Relaxed point defects in Ti2TaC2 (C2/c)

Each is one defect in a periodic cell, named by the atoms that it adds and removes. Nearby atoms may have rearranged, and its site needn't be the most stable one. Unless it was free, the lattice is the bulk crystal's, which may come from another functional.

One interstitial Ne atom (C28NeTa14Ti28), relaxed in r2SCAN with the lattice free:
71
Lattice="0.0029 9.325 -0.0111 6.2895 4.6584 5.0852 -0.2133 0.0181 -15.2168" pbc="T T T"
C 2.903 3.886 -12.676
C 0.272 5.466 -12.69
Ne 2.909 7.011 -12.69
C 0.26 8.535 -12.682
Ti 1.155 4.034 -11.415
Ta 1.151 9.974 -11.425
Ti 3.819 11.644 -11.416
Ta 3.88 5.195 -11.321
Ti 3.866 8.809 -11.348
Ti 0.862 6.983 -11.214
C 2.047 5.467 -10.155
C 2.07 8.534 -10.184
C 4.755 3.821 -10.12
C 4.726 10.171 -10.119
Ti 0.288 2.363 -8.881
Ta 2.948 4.012 -8.851
Ti 0.301 5.303 -8.883
Ti 5.596 5.321 -8.867
Ti 2.93 7.019 -8.88
Ta 0.298 8.704 -8.889
Ta 5.606 8.698 -8.876
Ti 2.95 9.986 -8.867
Ti 5.617 11.684 -8.854
C 1.188 3.868 -7.595
C 3.869 5.47 -7.613
C 3.846 8.526 -7.613
C 1.216 10.138 -7.619
Ti 2.107 8.684 -6.355
Ti 2.073 2.321 -6.312
Ti 4.764 4.039 -6.339
Ta 2.106 5.32 -6.349
Ti 4.773 6.977 -6.342
Ta 4.767 9.955 -6.348
C 3.026 3.879 -5.085
C 0.343 5.479 -5.078
C 5.665 5.473 -5.061
C 0.366 8.531 -5.101
C 5.688 8.525 -5.083
C 3.006 10.125 -5.077
Ta 1.264 4.049 -3.813
Ti 3.924 5.319 -3.806
Ti 1.258 7.027 -3.82
Ta 3.926 8.684 -3.813
Ti 1.267 9.965 -3.822
Ti 3.958 11.683 -3.85
C 4.843 10.136 -2.567
C 4.815 3.866 -2.542
C 2.185 5.478 -2.548
C 2.162 8.534 -2.548
Ti 0.413 2.32 -1.307
Ti 3.081 4.018 -1.294
Ta 0.425 5.306 -1.286
Ta 5.733 5.3 -1.273
Ti 3.102 6.985 -1.282
Ti 0.435 8.683 -1.294
Ti 5.73 8.701 -1.278
Ta 3.083 9.992 -1.311
Ti 5.743 11.641 -1.28
C 1.305 3.833 -0.043
C 3.961 5.47 0.023
C 3.984 8.537 -0.006
C 1.276 10.183 -0.042
Ti 5.17 7.021 1.053
Ti 2.165 5.195 1.187
Ta 2.151 8.809 1.159
Ti 2.212 2.36 1.255
Ta 4.881 4.03 1.264
Ti 4.876 9.97 1.254
C 5.771 5.469 2.521
C 5.759 8.538 2.528
C 3.128 10.118 2.515
